Relaxed structures from a DFT study of an O vacancy in amorphous In-Ga-Zn oxide (In:Ga:Zn = 1:1:4)

They can include metastable forms and reference structures, such as a clean host or a free molecule. Learned potentials proposed many of the starting structures, and made any amorphous part.

A periodic cell (Ga12In12O83Zn48, charge +2), relaxed in r2SCAN:
155
Lattice="12.551 0 0 0 12.551 0 0 0 12.551" pbc="T T T"
O 0.577 8.76 0.149
O 6.936 9.304 0.058
O 0.718 4.533 0.34
O 10.469 6.094 0.425
In 0.139 6.625 0.435
In 7.048 5.923 0.597
O 8.77 11.98 0.592
Zn 1.815 10.193 0.664
O 5.71 11.957 0.734
Zn 3.963 5.78 0.812
O 0.116 11.415 0.805
O 10.512 2.669 0.88
Zn 2.14 3.251 0.86
O 5.67 2.336 0.998
Zn 4 0.002 1.379
O 8.053 4.314 1.43
O 10.032 9.631 1.397
Zn 9.601 1.107 1.49
O 2.816 1.569 1.538
Zn 9.996 4.51 1.517
Zn 1.181 0.378 1.556
Zn 9.96 7.673 1.553
Zn 12.002 9.702 1.708
O 5.423 6.403 1.841
O 3.248 4.388 1.947
O 8.108 7.275 1.911
O 2.691 11.269 1.987
Ga 7.071 2.945 2.084
Zn 6.866 8.834 2.059
O 11.925 7.622 2.199
Ga 9.157 11.009 2.186
O 7.927 1.363 2.547
Zn 6.624 12.386 2.467
In 4.274 2.599 2.744
O 7.521 10.654 2.98
O 10.072 12.399 2.979
O 4.947 0.521 3.208
O 10.222 5.095 3.419
O 0.877 0.529 3.5
O 6.015 3.438 3.513
Zn 2.439 4.99 3.536
Zn 8.496 6.257 3.582
O 5.713 8.445 3.581
Ga 5.429 6.6 3.691
O 12.541 10.413 3.686
In 2.011 11.069 3.901
Zn 11.746 12.283 3.892
In 11.647 6.745 4.033
Zn 8.976 0.822 4.409
O 3.005 3.139 4.376
O 9.748 7.5 4.421
O 0.962 5.787 4.463
O 6.916 5.964 4.575
O 3.808 6.117 4.567
Zn 1.908 1.616 4.722
O 2.655 9.247 4.727
Zn 4.513 9.306 4.695
Zn 9.84 3.935 4.905
Ga 4.764 0.136 4.995
Zn 7.2 10.551 4.961
Zn 6.617 2.831 5.22
O 2.941 12.445 5.24
O 8.588 2.48 5.317
Zn 2.169 7.468 5.335
O 11.694 3.292 5.36
Ga 12.186 9.802 5.421
O 5.309 10.954 5.382
O 10.9 0.446 5.529
O 10.37 10.052 5.538
O 0.016 8.018 5.565
Zn 3.913 4.391 5.662
O 8.193 12.076 5.678
Ga 9.321 8.571 5.795
O 5.735 1.29 5.971
O 7.566 9.03 6.093
In 0.446 4.641 6.152
Ga 11.874 1.73 6.345
Zn 7.125 5.438 6.396
O 5.633 4.089 6.517
Zn 9.892 11.639 6.537
O 1.137 1.454 6.584
O 8.992 4.628 6.682
O 0.43 10.927 6.676
O 2.304 4.163 6.865
Zn 7.134 0.464 7.018
Zn 1.92 12.156 6.954
Zn 9.182 2.756 7.28
O 2.144 7.233 7.327
Zn 4.711 10.76 7.295
O 9.679 7.869 7.434
O 4.957 8.826 7.36
Zn 0.19 7.645 7.518
O 11.933 5.776 7.555
Zn 9.909 6.008 7.592
Ga 6.722 8.3 7.588
O 11.061 2.257 7.928
Zn 2.2 2.519 7.986
O 7.027 6.548 7.968
O 3.246 11.636 8.241
O 6.049 11.935 8.19
Ga 5.099 3.766 8.269
Zn 2.389 5.566 8.282
O 8.346 1.361 8.357
O 10.229 11.167 8.401
O 4.039 2.29 8.53
Zn 3.593 8.084 8.485
Zn 12.27 10.831 8.472
O 11.918 8.871 8.748
O 4.174 5.25 8.85
In 9.74 9.166 9.014
O 7.456 9.194 9.127
Zn 4.52 0.521 9.255
O 1.102 1.689 9.412
O 6.572 3.981 9.433
Zn 9.383 0.016 9.487
Ga 11.855 1.928 9.546
O 1.248 4.681 9.54
Zn 7.781 5.571 9.513
Ga 6.675 10.867 9.523
O 9.756 5.74 9.586
Zn 7.352 2.249 9.748
In 11.812 5.212 9.682
O 2.318 8.777 9.815
In 2.903 10.816 10.223
Zn 5.137 5.846 10.341
O 4.92 7.721 10.319
O 0.558 10.995 10.263
O 5.13 10.671 10.419
O 10.882 0.694 10.581
O 5.796 1.32 10.598
In 0.3 8.818 10.617
O 8.026 11.581 10.567
O 11.366 3.361 10.663
O 3.23 0.203 10.932
O 12.168 6.838 10.934
Zn 6.704 8.268 10.902
Ga 2.056 1.552 10.999
O 9.833 8.881 11.046
Zn 2.026 4.914 11.229
O 7.698 6.587 11.255
Zn 9.798 6.884 11.279
Zn 3.314 8.021 11.418
Zn 9.888 2.403 11.51
O 2.964 3.126 11.529
O 8.101 2.101 11.557
Zn 12.237 12.162 11.621
In 5.074 2.945 11.667
In 7.101 0.336 12.036
O 5.339 4.976 12.032
Zn 8.782 10.147 12.094
O 3.363 9.81 12.177
O 0.678 1.372 12.267
O 2.537 6.474 12.258
Zn 5.236 10.298 12.333
Zn 12.188 3.014 12.526

A periodic cell (Ga12In12O83Zn48, charge +2), relaxed in HSE06:
155
Lattice="12.551 0 0 0 12.551 0 0 0 12.551" pbc="T T T"
O 6.919 9.306 0.053
O 0.574 8.759 0.151
O 0.71 4.546 0.352
O 10.464 6.102 0.424
In 0.122 6.631 0.435
In 7.043 5.909 0.601
O 8.758 11.985 0.594
Zn 1.823 10.197 0.655
O 5.714 11.978 0.722
Zn 3.964 5.762 0.817
O 0.134 11.419 0.797
O 10.512 2.673 0.873
Zn 2.136 3.247 0.86
O 5.654 2.346 1.019
Zn 4.008 0.002 1.417
O 8.041 4.306 1.421
O 10.027 9.639 1.406
Zn 9.591 1.12 1.502
O 2.82 1.57 1.546
Zn 9.984 4.515 1.523
Zn 1.187 0.381 1.555
Zn 9.957 7.679 1.554
Zn 11.995 9.707 1.687
O 5.431 6.38 1.839
O 8.107 7.268 1.907
O 3.234 4.38 1.953
O 2.702 11.255 1.995
Ga 7.06 2.947 2.092
Zn 6.869 8.829 2.054
O 11.924 7.612 2.196
Ga 9.153 11.021 2.182
Zn 6.631 12.395 2.452
O 7.923 1.373 2.55
In 4.267 2.608 2.75
O 7.526 10.662 2.981
O 10.067 12.406 2.978
O 4.955 0.529 3.212
O 10.216 5.099 3.424
O 0.874 0.524 3.494
O 6.007 3.432 3.517
Zn 2.431 4.987 3.546
O 5.689 8.437 3.55
Zn 8.492 6.274 3.592
Ga 5.425 6.596 3.684
O 12.543 10.415 3.692
In 2.002 11.068 3.888
Zn 11.743 12.28 3.889
In 11.649 6.745 4.023
Zn 8.983 0.818 4.428
O 3.004 3.134 4.376
O 9.763 7.488 4.441
O 0.935 5.774 4.462
O 6.908 5.975 4.576
O 3.803 6.115 4.559
Zn 1.908 1.605 4.719
O 2.654 9.256 4.706
Zn 4.51 9.327 4.653
Zn 9.85 3.938 4.917
Ga 4.764 0.129 4.99
Zn 7.211 10.557 4.969
Zn 6.612 2.821 5.219
O 2.943 12.43 5.221
O 8.591 2.482 5.32
Zn 2.171 7.484 5.346
O 11.704 3.293 5.378
Ga 12.194 9.794 5.419
O 5.312 10.951 5.375
O 10.913 0.443 5.532
O 10.382 10.042 5.543
O 0.02 8.012 5.561
Zn 3.91 4.393 5.662
O 8.205 12.072 5.696
Ga 9.332 8.568 5.804
O 5.74 1.274 5.962
O 7.578 9.023 6.086
In 0.438 4.652 6.153
Ga 11.882 1.726 6.347
Zn 7.122 5.436 6.396
O 5.63 4.087 6.515
Zn 9.911 11.628 6.537
O 1.14 1.437 6.578
O 8.999 4.633 6.685
O 0.428 10.906 6.685
O 2.284 4.16 6.858
Zn 1.924 12.128 6.934
Zn 7.134 0.463 7.025
Zn 9.184 2.753 7.278
O 2.151 7.228 7.333
Zn 4.721 10.756 7.295
O 9.686 7.88 7.446
O 4.974 8.83 7.381
Zn 0.194 7.642 7.517
O 11.939 5.771 7.563
Zn 9.915 6.013 7.598
Ga 6.734 8.306 7.586
O 11.06 2.236 7.923
Zn 2.211 2.503 7.966
O 7.046 6.559 7.96
O 3.244 11.621 8.23
O 6.049 11.936 8.196
Ga 5.103 3.771 8.266
Zn 2.388 5.548 8.281
O 8.338 1.371 8.368
O 10.225 11.155 8.41
O 4.049 2.293 8.511
Zn 3.611 8.07 8.493
Zn 12.264 10.806 8.48
O 4.177 5.249 8.845
O 11.922 8.854 8.772
In 9.747 9.163 9.024
O 7.459 9.203 9.123
Zn 4.52 0.528 9.254
O 1.097 1.72 9.41
O 6.584 3.991 9.408
Zn 9.385 0.02 9.484
Ga 11.853 1.946 9.542
Zn 7.79 5.574 9.503
Ga 6.675 10.865 9.521
O 1.238 4.716 9.559
O 9.766 5.747 9.592
In 11.814 5.232 9.693
Zn 7.34 2.261 9.762
O 2.33 8.784 9.816
In 2.91 10.818 10.208
Zn 5.131 5.83 10.348
O 4.921 7.705 10.328
O 0.567 10.981 10.266
O 5.13 10.675 10.41
O 10.892 0.704 10.573
O 5.784 1.34 10.619
O 11.357 3.374 10.65
In 0.333 8.808 10.619
O 8.017 11.588 10.566
O 3.211 0.21 10.891
O 12.185 6.844 10.944
Zn 6.705 8.26 10.898
Ga 2.052 1.564 10.988
O 9.787 8.87 11.042
Zn 2.013 4.927 11.248
O 7.677 6.568 11.263
Zn 9.771 6.879 11.285
Zn 3.322 8.031 11.422
Zn 9.896 2.385 11.515
O 2.959 3.127 11.534
O 8.109 2.079 11.553
Zn 12.261 12.169 11.61
In 5.051 2.931 11.701
In 7.103 0.335 12.022
O 5.338 4.952 12.031
Zn 8.758 10.149 12.094
O 3.361 9.829 12.16
O 0.685 1.393 12.263
O 2.552 6.483 12.267
Zn 5.234 10.32 12.322
Zn 12.181 3.034 12.507

A periodic cell (Ga12In12O83Zn48, charge +2), relaxed in r2SCAN:
155
Lattice="12.551 0 0 0 12.551 0 0 0 12.551" pbc="T T T"
O 7.105 9.443 0.124
O 0.739 4.583 0.229
In 7.135 5.801 0.407
In 0.069 6.626 0.52
O 5.672 11.993 0.627
O 8.841 12.066 0.594
O 10.568 6.194 0.74
Zn 1.84 10.096 0.693
Zn 2.042 3.215 0.846
Zn 4.166 5.464 0.769
O 0.16 11.24 0.758
Zn 3.797 12.499 0.778
O 10.406 2.866 0.866
O 5.696 2.248 1.05
Zn 9.559 1.242 1.403
O 2.789 1.536 1.444
O 10.055 9.773 1.444
Zn 1.144 0.346 1.56
Zn 9.994 4.579 1.725
O 8.091 7.251 1.743
Zn 9.928 7.843 1.738
O 8.031 4.389 1.786
O 5.518 6.286 1.772
O 3.194 4.311 1.915
O 2.666 11.314 1.919
Zn 6.912 8.815 2.012
Zn 11.972 9.876 1.994
Ga 7.009 2.957 2.211
O 12.096 7.876 2.209
Ga 9.133 11.155 2.234
Zn 6.464 12.419 2.402
O 7.886 1.344 2.55
In 4.195 2.444 2.741
O 7.493 10.726 2.958
O 10.122 12.539 2.963
O 4.887 0.477 3.308
Zn 8.439 6.211 3.439
O 0.902 0.595 3.502
Zn 2.447 4.996 3.492
O 5.7 8.419 3.464
O 5.873 3.359 3.603
O 10.277 5.165 3.591
Ga 5.444 6.558 3.599
O 0.05 10.572 3.77
In 2.096 11.17 3.874
In 11.641 6.845 3.972
O 9.703 7.722 4.022
Zn 11.749 12.431 3.982
Zn 8.918 0.839 4.362
O 2.941 3.143 4.356
O 0.954 5.834 4.391
O 6.928 5.989 4.544
O 3.81 6.124 4.489
Zn 4.524 9.328 4.538
O 2.672 9.295 4.677
Zn 1.873 1.641 4.826
Zn 7.174 10.579 4.922
Zn 9.866 3.887 4.971
Ga 4.759 0.139 5.081
Zn 2.117 7.501 5.198
O 8.541 2.456 5.331
Zn 6.56 2.801 5.298
O 11.739 3.225 5.337
O 2.923 12.461 5.338
O 10.374 10.152 5.383
O 5.281 10.926 5.402
O 12.549 8.102 5.462
Ga 12.196 9.907 5.465
Zn 3.907 4.38 5.597
Ga 9.331 8.645 5.553
O 8.204 12.066 5.642
O 10.924 0.435 5.662
O 7.581 9.013 5.989
O 5.681 1.276 6.144
In 0.473 4.632 6.066
Zn 7.129 5.422 6.359
Ga 11.874 1.748 6.457
O 5.59 4.149 6.503
Zn 9.868 11.599 6.585
O 1.146 1.475 6.698
O 8.977 4.575 6.663
O 0.45 10.889 6.818
O 2.32 4.184 6.856
Zn 7.222 0.455 7.006
Zn 1.901 12.167 7.047
O 9.954 7.915 7.099
O 2.022 7.215 7.193
Zn 9.156 2.741 7.329
Zn 4.734 10.732 7.31
O 11.877 5.725 7.421
Zn 0.002 7.597 7.364
O 4.991 8.807 7.405
Zn 9.774 6.062 7.453
Ga 6.772 8.281 7.511
O 7.25 6.579 7.893
O 11.065 2.381 7.99
Zn 2.153 2.623 8.113
Zn 2.436 5.599 8.238
Zn 3.415 8.123 8.166
O 6.103 11.903 8.166
Ga 5.152 3.945 8.301
O 3.338 11.755 8.319
O 8.401 1.276 8.358
O 10.179 10.977 8.412
O 4.042 2.478 8.622
Zn 12.184 10.797 8.591
O 4.262 5.499 8.85
O 11.951 8.763 8.785
Zn 4.726 0.69 8.873
In 9.784 8.87 8.95
O 7.557 9.21 8.989
O 6.751 3.964 9.219
O 9.822 6.25 9.406
O 1.063 1.748 9.521
O 1.205 4.768 9.453
Ga 6.739 10.833 9.496
Zn 9.43 12.499 9.522
Ga 11.757 1.951 9.644
In 11.744 5.266 9.552
Zn 7.401 2.262 9.739
Zn 7.746 5.654 9.691
O 2.592 8.679 9.812
O 0.714 10.809 10.292
In 3.065 10.803 10.257
O 11.11 0.398 10.362
O 5.213 10.399 10.355
O 5.806 1.225 10.522
In 0.537 8.639 10.503
O 11.215 3.464 10.636
Zn 4.943 5.896 10.573
O 8.051 11.526 10.591
O 6.571 6.815 10.994
O 12.083 6.811 11.001
Zn 7.386 8.47 10.966
Ga 1.956 1.462 11.105
Zn 2.012 4.821 11.143
O 9.439 8.681 11.053
O 3.065 0.051 11.393
O 8.351 1.918 11.393
Zn 9.95 6.712 11.42
O 2.899 3.035 11.521
O 8.615 5.19 11.53
Zn 12.283 12.032 11.592
In 4.978 2.711 11.699
Zn 9.379 3.462 11.7
O 3.262 6.194 11.733
Zn 3.118 8.037 11.709
In 7.174 0.343 12.019
O 5.484 4.642 12.019
O 3.496 9.809 12.234
Zn 8.945 10.273 12.171
Zn 5.385 10.231 12.312
O 0.537 1.374 12.358
Zn 12.051 3.059 12.433
O 1.21 8.362 12.51

A periodic cell (Ga12In12O83Zn48, charge +2), relaxed in HSE06:
155
Lattice="12.551 0 0 0 12.551 0 0 0 12.551" pbc="T T T"
O 7.092 9.432 0.11
O 0.739 4.596 0.234
In 7.137 5.792 0.421
In 0.055 6.63 0.501
O 5.68 12.007 0.608
O 8.832 12.067 0.587
O 10.571 6.205 0.727
Zn 1.842 10.102 0.676
Zn 2.053 3.221 0.845
Zn 4.176 5.464 0.777
O 0.163 11.232 0.76
Zn 3.798 12.501 0.779
O 10.408 2.873 0.871
O 5.687 2.257 1.062
Zn 9.554 1.247 1.405
O 2.798 1.54 1.445
O 10.04 9.776 1.444
Zn 1.154 0.347 1.556
Zn 9.984 4.593 1.722
Zn 9.929 7.841 1.73
O 8.025 4.382 1.793
O 5.53 6.286 1.774
O 8.097 7.248 1.752
O 3.193 4.314 1.917
O 2.666 11.311 1.919
Zn 6.908 8.8 2.006
Zn 11.956 9.877 1.995
Ga 7.002 2.958 2.216
O 12.092 7.869 2.201
Ga 9.121 11.165 2.223
Zn 6.458 12.426 2.388
O 7.881 1.348 2.544
In 4.194 2.448 2.741
O 7.492 10.736 2.955
O 10.111 12.538 2.959
O 4.885 0.484 3.3
O 5.678 8.419 3.446
O 0.898 0.59 3.494
Zn 2.451 4.997 3.5
Zn 8.442 6.228 3.457
O 5.868 3.35 3.603
O 10.287 5.177 3.587
Ga 5.445 6.561 3.598
O 0.043 10.572 3.776
In 2.08 11.168 3.858
In 11.645 6.851 3.961
Zn 11.743 12.435 3.973
O 9.717 7.717 4.055
Zn 8.901 0.843 4.356
O 2.944 3.138 4.352
O 0.943 5.838 4.391
O 3.813 6.119 4.485
Zn 4.515 9.344 4.519
O 6.922 6.005 4.55
O 2.662 9.299 4.646
Zn 1.875 1.633 4.816
Zn 7.182 10.58 4.924
Zn 9.88 3.899 4.974
Ga 4.757 0.132 5.064
Zn 2.106 7.513 5.202
O 8.549 2.462 5.326
Zn 6.558 2.797 5.296
O 2.923 12.443 5.316
O 11.754 3.238 5.357
O 10.385 10.138 5.415
O 5.282 10.925 5.395
O 12.537 8.098 5.466
Ga 12.202 9.902 5.468
Zn 3.909 4.378 5.596
Ga 9.341 8.637 5.581
O 8.21 12.068 5.643
O 10.952 0.441 5.661
O 7.589 9.014 5.991
O 5.686 1.261 6.119
In 0.469 4.657 6.067
Zn 7.129 5.425 6.365
Ga 11.891 1.753 6.46
O 5.591 4.145 6.508
Zn 9.884 11.615 6.568
O 1.157 1.464 6.691
O 8.985 4.585 6.653
O 2.302 4.187 6.848
O 0.462 10.874 6.82
Zn 7.218 0.455 7.002
Zn 1.913 12.152 7.029
O 9.924 7.921 7.148
O 2.025 7.219 7.197
Zn 9.171 2.744 7.317
Zn 4.748 10.737 7.31
O 11.888 5.727 7.434
Zn 12.549 7.597 7.373
O 4.998 8.814 7.425
Zn 9.773 6.06 7.487
Ga 6.776 8.283 7.51
O 7.249 6.586 7.895
O 11.074 2.36 7.991
Zn 2.164 2.609 8.094
Zn 2.437 5.59 8.235
Zn 3.413 8.131 8.167
O 6.101 11.913 8.172
Ga 5.148 3.941 8.301
O 3.334 11.741 8.323
O 8.397 1.288 8.354
O 10.187 11.005 8.408
O 4.047 2.468 8.597
Zn 12.195 10.794 8.59
O 11.938 8.769 8.795
Zn 4.713 0.682 8.896
O 4.257 5.485 8.859
In 9.776 8.944 8.945
O 7.551 9.226 8.984
O 6.737 3.955 9.226
O 9.822 6.122 9.429
O 1.073 1.759 9.527
O 1.209 4.793 9.472
Ga 6.732 10.84 9.495
Zn 9.432 12.519 9.525
Ga 11.771 1.946 9.646
In 11.758 5.249 9.562
Zn 7.389 2.253 9.738
Zn 7.747 5.625 9.706
O 2.58 8.687 9.812
O 5.207 10.412 10.349
O 0.714 10.795 10.298
In 3.061 10.798 10.258
O 11.12 0.399 10.363
O 5.793 1.236 10.542
In 0.533 8.635 10.497
O 11.229 3.449 10.637
Zn 4.95 5.884 10.581
O 8.046 11.531 10.582
Zn 7.378 8.459 10.949
O 6.582 6.8 10.999
O 12.079 6.816 10.988
O 9.43 8.676 11.021
Ga 1.963 1.47 11.108
Zn 2.025 4.826 11.156
O 3.046 0.041 11.388
O 8.339 1.918 11.395
Zn 9.944 6.695 11.398
O 2.914 3.031 11.524
O 8.607 5.179 11.568
Zn 12.298 12.029 11.59
In 4.985 2.716 11.722
Zn 9.384 3.453 11.703
O 3.28 6.198 11.74
Zn 3.097 8.038 11.705
In 7.18 0.339 12.004
O 5.492 4.635 12.03
O 3.494 9.811 12.225
Zn 8.924 10.257 12.176
Zn 5.382 10.246 12.3
O 0.55 1.385 12.361
Zn 12.05 3.065 12.436
O 1.198 8.354 12.499

A periodic cell (Ga12In12O83Zn48, charge +2), relaxed in r2SCAN:
155
Lattice="12.551 0 0 0 12.551 0 0 0 12.551" pbc="T T T"
O 6.949 9.352 0
O 0.698 8.771 0.229
In 0.514 6.607 0.449
In 7.313 5.851 0.505
O 8.796 12.044 0.551
O 5.69 12.103 0.606
Zn 3.821 0.12 0.717
O 0.53 4.536 0.703
Zn 1.913 10.24 0.656
O 0.193 11.466 0.731
Zn 2.095 3.429 0.814
Zn 4.152 5.767 0.803
O 10.419 2.777 0.933
O 5.715 2.393 1.072
Zn 9.554 1.195 1.433
O 2.784 1.676 1.399
O 10.1 9.779 1.435
Zn 1.173 0.476 1.522
Zn 12.047 9.852 1.629
Zn 9.977 4.505 1.727
O 5.606 6.497 1.761
O 8.178 7.323 1.827
O 3.329 4.429 1.919
O 2.767 11.421 1.87
O 7.984 4.453 1.972
O 11.798 7.346 2.025
Zn 9.937 7.944 1.979
Zn 6.798 8.77 1.965
Ga 9.126 11.13 2.179
Ga 7.002 2.977 2.306
Zn 6.462 12.416 2.403
O 7.876 1.36 2.58
In 4.192 2.518 2.725
O 7.479 10.714 2.897
O 10.087 12.499 2.956
O 4.898 0.553 3.268
O 0.901 0.55 3.475
Zn 2.445 5.003 3.47
O 10.278 5.108 3.547
Zn 8.452 6.152 3.484
O 5.699 8.486 3.545
Ga 5.453 6.633 3.626
O 0.058 10.444 3.614
O 5.844 3.41 3.672
In 2.102 11.146 3.783
Zn 11.756 12.323 3.879
In 11.701 6.718 3.999
O 9.768 7.629 4.144
O 2.915 3.159 4.346
Zn 8.935 0.867 4.366
O 1.012 5.798 4.458
O 3.83 6.141 4.501
O 6.919 6.022 4.572
O 2.673 9.291 4.624
Zn 4.541 9.342 4.723
Zn 1.875 1.616 4.763
Zn 7.188 10.599 4.867
Ga 4.762 0.186 5.035
Zn 9.856 3.908 4.981
Zn 6.569 2.841 5.338
Zn 2.25 7.497 5.261
O 2.93 12.448 5.271
O 8.554 2.494 5.359
O 11.723 3.29 5.396
Ga 12.245 9.827 5.352
O 10.419 10.083 5.412
O 5.32 11 5.394
O 0.033 8.029 5.507
O 10.944 0.452 5.555
Zn 3.935 4.372 5.565
Ga 9.345 8.608 5.625
O 8.216 12.086 5.63
O 7.596 9.069 5.981
O 5.697 1.308 6.096
In 0.511 4.629 6.143
Ga 11.872 1.739 6.416
Zn 7.106 5.462 6.374
Zn 9.911 11.615 6.488
O 1.141 1.451 6.638
O 5.562 4.17 6.591
O 8.978 4.659 6.72
O 0.455 10.86 6.709
O 2.373 4.182 6.891
Zn 7.204 0.473 6.986
Zn 1.91 12.122 6.962
Zn 9.197 2.786 7.329
O 2.24 7.319 7.261
O 9.705 7.881 7.26
O 4.953 8.887 7.272
Zn 4.71 10.813 7.296
O 12.011 5.804 7.525
Zn 10.037 6.033 7.488
Zn 0.267 7.677 7.47
Ga 6.731 8.375 7.477
O 6.955 6.622 7.898
O 11.071 2.343 7.971
Zn 2.199 2.519 8.008
Zn 2.498 5.665 8.187
O 6.09 11.96 8.156
Ga 5.073 3.795 8.343
O 10.208 11.082 8.344
O 3.27 11.732 8.307
O 8.371 1.353 8.356
Zn 3.655 8.155 8.514
Zn 12.232 10.78 8.493
O 4.035 2.297 8.566
O 11.922 8.774 8.791
In 9.733 9.076 8.946
O 7.46 9.247 9.037
Zn 4.671 0.559 9.122
O 4.072 5.113 9.241
O 6.662 4.048 9.323
Zn 7.902 5.647 9.32
Zn 9.451 0.01 9.454
O 1.091 1.865 9.499
O 1.295 4.995 9.542
O 9.824 5.912 9.495
Ga 6.715 10.916 9.506
Ga 11.788 2.01 9.646
Zn 7.423 2.321 9.731
In 11.862 5.319 9.733
O 2.308 8.775 9.838
O 4.889 7.75 10.184
Zn 5.493 5.924 10.339
In 2.906 10.844 10.252
O 0.601 10.944 10.254
O 11.021 0.543 10.409
O 5.141 10.738 10.374
O 5.827 1.36 10.577
O 8.051 11.632 10.553
O 11.29 3.49 10.688
In 0.303 8.803 10.671
Zn 2.653 4.949 10.838
Zn 6.661 8.379 10.821
O 7.441 6.606 11.037
O 9.751 8.867 11.012
Ga 2.022 1.608 11.073
O 11.986 6.871 11.19
O 3.099 0.153 11.304
Zn 9.813 6.916 11.316
Zn 3.37 8.01 11.393
O 8.185 2.267 11.518
O 3.023 3.149 11.534
Zn 12.253 12.187 11.575
In 5.134 2.945 11.732
Zn 9.53 3.558 11.739
In 7.212 0.461 12.012
O 5.47 4.948 12.04
Zn 8.779 10.203 12.051
O 2.645 6.397 12.215
O 3.447 9.787 12.164
O 0.597 1.46 12.278
Zn 5.289 10.381 12.307
Zn 12.075 3.058 12.536
O 9.518 5.379 12.501

A periodic cell (Ga12In12O83Zn48, charge +2), relaxed in HSE06:
155
Lattice="12.551 0 0 0 12.551 0 0 0 12.551" pbc="T T T"
O 0.687 8.774 0.228
In 0.511 6.612 0.445
In 7.316 5.842 0.509
O 8.785 12.045 0.547
Zn 1.915 10.246 0.647
O 5.694 12.118 0.589
Zn 3.816 0.118 0.72
O 0.537 4.547 0.685
O 0.204 11.477 0.723
Zn 2.099 3.434 0.815
Zn 4.157 5.751 0.813
O 10.423 2.78 0.934
O 5.699 2.396 1.082
Zn 9.544 1.203 1.435
O 2.788 1.68 1.401
Zn 1.174 0.488 1.519
O 10.095 9.79 1.456
Zn 12.035 9.882 1.607
Zn 9.964 4.503 1.73
O 5.617 6.487 1.76
O 8.192 7.313 1.823
O 3.323 4.425 1.93
Zn 6.8 8.745 1.943
O 2.768 11.415 1.877
O 7.973 4.442 1.958
O 11.797 7.315 2.022
Zn 9.944 7.961 2.01
Ga 9.114 11.145 2.175
Ga 6.99 2.975 2.305
Zn 6.457 12.425 2.388
O 7.87 1.366 2.577
In 4.187 2.521 2.729
O 7.479 10.732 2.904
O 10.078 12.508 2.954
O 4.897 0.562 3.265
O 0.892 0.556 3.47
Zn 2.445 4.998 3.487
Zn 8.451 6.16 3.486
O 5.694 8.476 3.514
O 10.269 5.111 3.551
Ga 5.454 6.628 3.623
O 0.051 10.455 3.622
O 5.839 3.4 3.67
In 2.077 11.16 3.771
Zn 11.746 12.331 3.881
In 11.706 6.709 3.986
O 9.785 7.624 4.159
Zn 8.921 0.863 4.37
O 2.921 3.153 4.35
O 0.99 5.782 4.461
O 3.829 6.143 4.498
O 6.915 6.026 4.57
O 2.662 9.303 4.585
Zn 4.524 9.387 4.616
Zn 1.874 1.612 4.762
Zn 7.196 10.599 4.877
Ga 4.759 0.178 5.022
Zn 9.865 3.908 4.991
Zn 6.561 2.832 5.334
Zn 2.256 7.518 5.275
O 2.929 12.436 5.253
O 8.555 2.494 5.361
O 11.733 3.288 5.412
Ga 12.252 9.818 5.35
O 10.43 10.068 5.426
O 5.314 10.993 5.378
O 0.039 8.022 5.497
O 10.959 0.448 5.566
Zn 3.932 4.375 5.571
Ga 9.357 8.599 5.639
O 8.223 12.083 5.642
O 7.609 9.06 5.98
O 5.701 1.289 6.079
In 0.501 4.637 6.145
Ga 11.881 1.736 6.421
Zn 7.106 5.463 6.375
Zn 9.925 11.607 6.485
O 1.146 1.437 6.637
O 5.561 4.167 6.593
O 8.988 4.661 6.72
O 0.461 10.839 6.712
O 2.35 4.18 6.889
Zn 1.916 12.103 6.947
Zn 7.205 0.474 6.99
Zn 9.202 2.78 7.325
O 2.249 7.318 7.27
O 9.713 7.886 7.277
O 4.973 8.896 7.323
Zn 4.718 10.808 7.291
O 12.018 5.797 7.534
Zn 10.043 6.033 7.501
Zn 0.27 7.671 7.467
Ga 6.742 8.38 7.48
O 6.976 6.631 7.892
O 11.075 2.331 7.97
Zn 2.21 2.505 7.997
Zn 2.485 5.651 8.19
O 6.091 11.959 8.156
Ga 5.075 3.799 8.345
O 10.208 11.075 8.35
O 3.269 11.724 8.305
O 8.366 1.362 8.364
O 4.048 2.296 8.549
Zn 3.67 8.149 8.534
Zn 12.231 10.76 8.495
O 11.928 8.763 8.808
In 9.741 9.081 8.952
O 7.466 9.254 9.038
Zn 4.673 0.558 9.121
O 4.068 5.11 9.238
O 6.663 4.053 9.316
Zn 7.902 5.653 9.321
Zn 9.456 0.013 9.454
O 1.094 1.89 9.503
O 9.831 5.897 9.502
Ga 6.713 10.913 9.499
Ga 11.793 2.019 9.644
O 1.287 5.047 9.57
Zn 7.412 2.328 9.741
In 11.861 5.328 9.75
O 2.316 8.784 9.85
O 4.888 7.733 10.21
In 2.909 10.848 10.245
O 0.609 10.931 10.254
O 11.034 0.549 10.398
Zn 5.486 5.906 10.353
O 5.138 10.746 10.361
O 8.041 11.638 10.547
O 5.817 1.376 10.591
O 11.292 3.496 10.681
In 0.326 8.797 10.67
Zn 2.653 4.959 10.849
Zn 6.669 8.361 10.811
O 7.427 6.584 11.046
O 9.715 8.858 11.002
Ga 2.023 1.617 11.073
O 11.987 6.881 11.195
O 3.083 0.154 11.297
Zn 9.81 6.907 11.313
Zn 3.372 8.022 11.408
O 8.188 2.251 11.52
O 3.025 3.152 11.534
Zn 12.276 12.194 11.559
Zn 9.532 3.548 11.746
In 5.12 2.936 11.753
In 7.213 0.458 11.997
O 5.468 4.927 12.048
Zn 8.756 10.203 12.043
O 2.646 6.409 12.235
O 3.446 9.808 12.155
O 0.603 1.476 12.276
Zn 5.291 10.396 12.29
Zn 12.074 3.071 12.532
O 9.505 5.372 12.5
O 6.935 9.349 12.542
